Relaxed structures: P4/nmm CaHBr(001) on F-43m CdS(100)

5 cells of CaHBr(001) on 4 of CdS(100), with [2-10] along [01-1]; the film is strained by −3.5% and −3.5% in the plane and +4.6% along its normal. The learned potential PET-MAD placed the film on the substrate, for up to three pairs of terminations. DFT then relaxed up to 6 Å on each side of the interface, with the rest of the substrate held and the rest of the film rigid, and the same atoms of each slab alone.

The interface (30 Br, 30 Ca, 32 Cd, 30 H and 32 S atoms), relaxed in r2SCAN+rVV10:
154
Lattice="0 8.2902 0 -8.2902 0 0 0 0 60.48" pbc="T T F"
Cd -4.143 4.137 7.206
Cd -8.288 8.282 7.206
S -6.468 4.144 7.41
S -1.817 4.143 7.407
S -5.963 8.288 7.407
S -2.323 8.289 7.41
Cd -6.217 2.069 8.897
Cd -2.072 2.071 8.9
Cd -6.217 6.216 8.9
Cd -2.072 6.214 8.897
S -4.145 2.085 10.382
S 0.001 2.061 10.382
S -4.144 6.206 10.382
S 0 6.23 10.382
Cd -4.145 0 11.832
Cd 0 0 11.832
Cd -4.145 4.145 11.832
Cd 0 4.145 11.832
S -6.218 0 13.298
S -2.072 0 13.298
S -6.218 4.145 13.298
S -2.072 4.145 13.298
Cd -6.218 2.072 14.763
Cd -2.072 2.072 14.763
Cd -6.218 6.218 14.763
Cd -2.072 6.218 14.763
S -4.145 2.072 16.229
S 0 2.072 16.229
S -4.145 6.218 16.229
S 0 6.218 16.229
Cd -4.145 0 17.694
Cd 0 0 17.694
Cd -4.145 4.145 17.694
Cd 0 4.145 17.694
S -6.218 0 19.16
S -2.072 0 19.16
S -6.218 4.145 19.16
S -2.072 4.145 19.16
Cd -6.218 2.072 20.625
Cd -2.072 2.072 20.625
Cd -6.218 6.218 20.625
Cd -2.072 6.218 20.625
S -4.145 2.072 22.091
S 0 2.072 22.091
S -4.145 6.218 22.091
S 0 6.218 22.091
Cd -4.145 0 23.556
Cd 0 0 23.556
Cd -4.145 4.145 23.556
Cd 0 4.145 23.556
S -6.231 4.158 25.015
S -2.06 4.172 25.005
S -6.205 8.264 25.016
S -2.084 8.273 25.007
Cd -2.075 2.081 26.435
Cd -6.232 2.066 26.46
Cd -6.211 6.209 26.526
Cd -2.055 6.222 26.511
S -0.021 1.846 27.938
S -4.143 2.297 27.923
S -4.125 5.931 28.006
S -8.284 6.503 28.02
Cd -0.048 4.166 28.291
Cd -4.092 8.267 28.257
Br -1.102 4.436 31.312
Br -6.082 6.113 31.349
Br -2.768 7.8 31.301
Br -7.713 1.141 31.4
Br -4.429 2.805 31.421
Ca -3.601 5.292 32.73
Ca -0.264 6.949 32.724
Ca -5.253 0.314 32.779
Ca -1.93 1.968 32.759
Ca -6.899 3.627 32.779
H -1.931 6.118 34.039
H -1.106 0.302 34.065
H -3.581 1.134 34.081
H -6.077 1.97 34.1
H -0.279 2.805 34.078
H -2.752 3.641 34.065
H -5.244 4.469 34.083
H -7.744 5.291 34.065
H -4.41 6.942 34.068
H -6.91 7.765 34.081
Ca -7.737 1.139 35.395
Ca -4.413 2.803 35.392
Ca -1.104 4.463 35.396
Ca -6.077 6.116 35.397
Ca -2.757 7.77 35.398
Br -5.247 0.313 36.776
Br -1.931 1.971 36.776
Br -6.905 3.629 36.776
Br -3.589 5.287 36.776
Br -0.273 6.945 36.776
Br -7.733 1.143 39.579
Br -4.417 2.8 39.579
Br -1.101 4.458 39.579
Br -6.075 6.117 39.579
Br -2.759 7.775 39.579
Ca -5.246 0.313 40.968
Ca -1.93 1.971 40.968
Ca -6.904 3.629 40.968
Ca -3.588 5.287 40.968
Ca -0.272 6.945 40.968
H -1.103 0.313 42.3
H -3.587 1.14 42.299
H -6.077 1.971 42.3
H -0.272 2.798 42.299
H -2.761 3.629 42.3
H -5.246 4.456 42.299
H -7.735 5.287 42.3
H -1.929 6.114 42.299
H -4.419 6.945 42.3
H -6.904 7.772 42.299
Ca -7.734 1.142 43.628
Ca -4.418 2.8 43.628
Ca -1.101 4.458 43.628
Ca -6.076 6.117 43.628
Ca -2.76 7.775 43.628
Br -5.247 0.313 45.019
Br -1.931 1.971 45.019
Br -6.905 3.629 45.019
Br -3.589 5.287 45.019
Br -0.273 6.945 45.019
Br -7.733 1.143 47.821
Br -4.417 2.8 47.821
Br -1.101 4.458 47.821
Br -6.075 6.117 47.821
Br -2.759 7.775 47.821
Ca -5.251 0.315 49.202
Ca -1.935 1.973 49.202
Ca -6.909 3.631 49.202
Ca -3.592 5.289 49.202
Ca -0.277 6.947 49.202
H -1.104 0.315 50.53
H -3.593 1.142 50.53
H -6.078 1.973 50.53
H -0.277 2.8 50.53
H -2.762 3.631 50.53
H -5.251 4.458 50.53
H -7.736 5.289 50.53
H -1.935 6.116 50.53
H -4.42 6.947 50.53
H -6.909 7.774 50.53
Ca -7.735 1.145 51.855
Ca -4.419 2.804 51.855
Ca -1.103 4.462 51.855
Ca -6.077 6.12 51.855
Ca -2.761 7.778 51.855
Br -5.248 0.316 53.273
Br -1.932 1.974 53.273
Br -6.906 3.632 53.273
Br -3.59 5.29 53.273
Br -0.274 6.949 53.273

The strained slab of P4/nmm CaHBr(001) alone (30 Br, 30 Ca and 30 H atoms), relaxed in r2SCAN+rVV10:
90
Lattice="0 8.2902 0 -8.2902 0 0 0 0 35.84" pbc="T T F"
Br -7.732 1.142 6.945
Br -4.416 2.8 6.945
Br -1.1 4.458 6.945
Br -6.074 6.116 6.945
Br -2.758 7.774 6.945
Ca -5.245 0.314 8.361
Ca -1.929 1.972 8.361
Ca -6.903 3.63 8.361
Ca -3.587 5.288 8.361
Ca -0.271 6.946 8.361
H -1.101 0.311 9.686
H -3.588 1.139 9.686
H -6.075 1.969 9.686
H -0.272 2.798 9.686
H -2.759 3.627 9.686
H -5.246 4.456 9.686
H -7.733 5.285 9.686
H -1.929 6.114 9.686
H -4.417 6.943 9.686
H -6.904 7.772 9.686
Ca -7.732 1.14 11.015
Ca -4.416 2.798 11.015
Ca -1.1 4.456 11.015
Ca -6.074 6.114 11.015
Ca -2.758 7.772 11.015
Br -5.244 0.31 12.399
Br -1.927 1.968 12.399
Br -6.902 3.626 12.399
Br -3.586 5.284 12.399
Br -0.27 6.942 12.399
Br -7.73 1.139 15.201
Br -4.414 2.797 15.201
Br -1.097 4.455 15.201
Br -6.072 6.114 15.201
Br -2.756 7.771 15.201
Ca -5.243 0.31 16.59
Ca -1.927 1.968 16.59
Ca -6.901 3.626 16.59
Ca -3.585 5.284 16.59
Ca -0.269 6.942 16.59
H -1.1 0.31 17.922
H -3.584 1.137 17.921
H -6.074 1.968 17.922
H -0.269 2.795 17.921
H -2.758 3.626 17.922
H -5.243 4.453 17.921
H -7.732 5.284 17.922
H -1.927 6.111 17.921
H -4.416 6.942 17.922
H -6.901 7.769 17.921
Ca -7.731 1.139 19.25
Ca -4.415 2.797 19.25
Ca -1.099 4.455 19.25
Ca -6.073 6.113 19.25
Ca -2.756 7.771 19.25
Br -5.244 0.31 20.641
Br -1.927 1.968 20.641
Br -6.902 3.626 20.641
Br -3.586 5.284 20.641
Br -0.27 6.942 20.641
Br -7.73 1.139 23.443
Br -4.414 2.797 23.443
Br -1.097 4.455 23.443
Br -6.072 6.114 23.443
Br -2.756 7.771 23.443
Ca -5.248 0.311 24.824
Ca -1.931 1.97 24.824
Ca -6.906 3.627 24.824
Ca -3.59 5.285 24.824
Ca -0.274 6.944 24.824
H -1.101 0.311 26.153
H -3.59 1.139 26.153
H -6.075 1.97 26.153
H -0.274 2.797 26.153
H -2.759 3.627 26.153
H -5.248 4.455 26.153
H -7.733 5.286 26.153
H -1.932 6.113 26.153
H -4.417 6.944 26.153
H -6.906 7.771 26.153
Ca -7.732 1.142 27.477
Ca -4.416 2.8 27.477
Ca -1.1 4.458 27.477
Ca -6.074 6.116 27.477
Ca -2.758 7.774 27.477
Br -5.245 0.313 28.895
Br -1.929 1.971 28.895
Br -6.903 3.629 28.895
Br -3.587 5.287 28.895
Br -0.271 6.946 28.895

The interface (30 Br, 30 Ca, 32 Cd, 30 H and 32 S atoms), relaxed in r2SCAN+rVV10:
154
Lattice="0 8.2902 0 -8.2902 0 0 0 0 61.44" pbc="T T F"
S -6.318 4.136 6.52
S -2.173 8.281 6.52
Cd -2.044 1.603 8.267
Cd -6.193 2.537 8.279
Cd -6.189 5.748 8.267
Cd -2.048 6.682 8.279
S -8.282 2.068 9.682
S -4.129 2.076 9.678
S -8.274 6.221 9.678
S -4.137 6.213 9.682
Cd -4.167 0.001 11.15
Cd -4.126 4.144 11.155
Cd -0.021 4.146 11.15
Cd -8.271 8.289 11.155
S -6.218 0 12.608
S -2.072 0 12.608
S -6.218 4.145 12.608
S -2.072 4.145 12.608
Cd -6.218 2.072 14.074
Cd -2.072 2.072 14.074
Cd -6.218 6.218 14.074
Cd -2.072 6.218 14.074
S -4.145 2.072 15.539
S 0 2.072 15.539
S -4.145 6.218 15.539
S 0 6.218 15.539
Cd -4.145 0 17.005
Cd 0 0 17.005
Cd -4.145 4.145 17.005
Cd 0 4.145 17.005
S -6.218 0 18.47
S -2.072 0 18.47
S -6.218 4.145 18.47
S -2.072 4.145 18.47
Cd -6.218 2.072 19.936
Cd -2.072 2.072 19.936
Cd -6.218 6.218 19.936
Cd -2.072 6.218 19.936
S -4.145 2.072 21.401
S 0 2.072 21.401
S -4.145 6.218 21.401
S 0 6.218 21.401
Cd -4.145 0 22.867
Cd 0 0 22.867
Cd -4.145 4.145 22.867
Cd 0 4.145 22.867
S -6.218 0 24.332
S -2.072 0 24.332
S -6.218 4.145 24.332
S -2.072 4.145 24.332
Cd -6.216 2.092 25.823
Cd -2.085 2.054 25.822
Cd -6.21 6.204 25.757
Cd -2.095 6.231 25.759
S -0.006 6.234 27.126
S -4.153 6.208 27.174
S -4.151 2.06 27.394
S -0.007 2.095 27.367
Cd -3.674 4.198 28.683
Cd -0.405 4.247 28.667
Cd -7.905 8.237 28.659
Cd -4.634 8.205 28.689
S -2.042 4.948 30.256
S -6.294 7.514 30.262
Br -7.556 4.603 32.973
Br -4.242 6.271 33.018
Br -0.936 7.947 32.964
Br -5.892 1.348 33.07
Br -2.608 2.91 33.075
Ca -3.419 0.462 34.443
Ca -0.104 2.13 34.426
Ca -5.078 3.796 34.446
Ca -1.757 5.442 34.376
Ca -6.737 7.107 34.374
H -7.567 0.462 35.725
H -1.754 1.291 35.747
H -6.745 2.968 35.749
H -0.931 3.796 35.726
H -3.41 4.625 35.735
H -5.917 5.458 35.73
H -0.103 6.276 35.705
H -2.58 7.093 35.729
H -5.087 7.926 35.733
H -4.25 2.128 35.76
Ca -5.911 1.299 37.055
Ca -2.588 2.961 37.054
Ca -7.569 4.624 37.056
Ca -4.249 6.275 37.054
Ca -0.929 7.927 37.056
Br -3.42 0.472 38.438
Br -0.104 2.13 38.438
Br -5.078 3.788 38.438
Br -1.762 5.446 38.438
Br -6.736 7.104 38.438
Br -5.906 1.302 41.24
Br -2.59 2.96 41.24
Br -7.564 4.618 41.24
Br -4.248 6.276 41.24
Br -0.932 7.934 41.24
Ca -3.42 0.472 42.63
Ca -0.104 2.13 42.63
Ca -5.078 3.788 42.63
Ca -1.762 5.446 42.63
Ca -6.736 7.104 42.63
H -7.567 0.472 43.961
H -1.761 1.299 43.961
H -4.25 2.131 43.961
H -6.735 2.958 43.961
H -0.934 3.788 43.961
H -3.419 4.615 43.961
H -5.909 5.447 43.961
H -0.103 6.274 43.961
H -2.592 7.104 43.961
H -5.077 7.932 43.961
Ca -5.907 1.302 45.29
Ca -2.591 2.96 45.29
Ca -7.565 4.618 45.29
Ca -4.249 6.276 45.29
Ca -0.933 7.934 45.29
Br -3.42 0.472 46.681
Br -0.104 2.13 46.681
Br -5.078 3.788 46.681
Br -1.762 5.446 46.681
Br -6.736 7.104 46.681
Br -5.906 1.302 49.483
Br -2.59 2.96 49.483
Br -7.564 4.618 49.483
Br -4.248 6.276 49.483
Br -0.932 7.934 49.483
Ca -3.424 0.474 50.864
Ca -0.108 2.132 50.864
Ca -5.082 3.79 50.864
Ca -1.766 5.448 50.864
Ca -6.74 7.106 50.864
H -7.568 0.474 52.192
H -1.766 1.301 52.192
H -4.252 2.132 52.192
H -6.741 2.959 52.192
H -0.935 3.79 52.192
H -3.425 4.617 52.192
H -5.91 5.448 52.192
H -0.108 6.276 52.192
H -2.594 7.106 52.192
H -5.082 7.934 52.192
Ca -5.909 1.305 53.517
Ca -2.593 2.963 53.517
Ca -7.567 4.621 53.517
Ca -4.251 6.279 53.517
Ca -0.935 7.937 53.517
Br -3.422 0.476 54.934
Br -0.106 2.134 54.934
Br -5.08 3.792 54.934
Br -1.764 5.45 54.934
Br -6.738 7.108 54.934
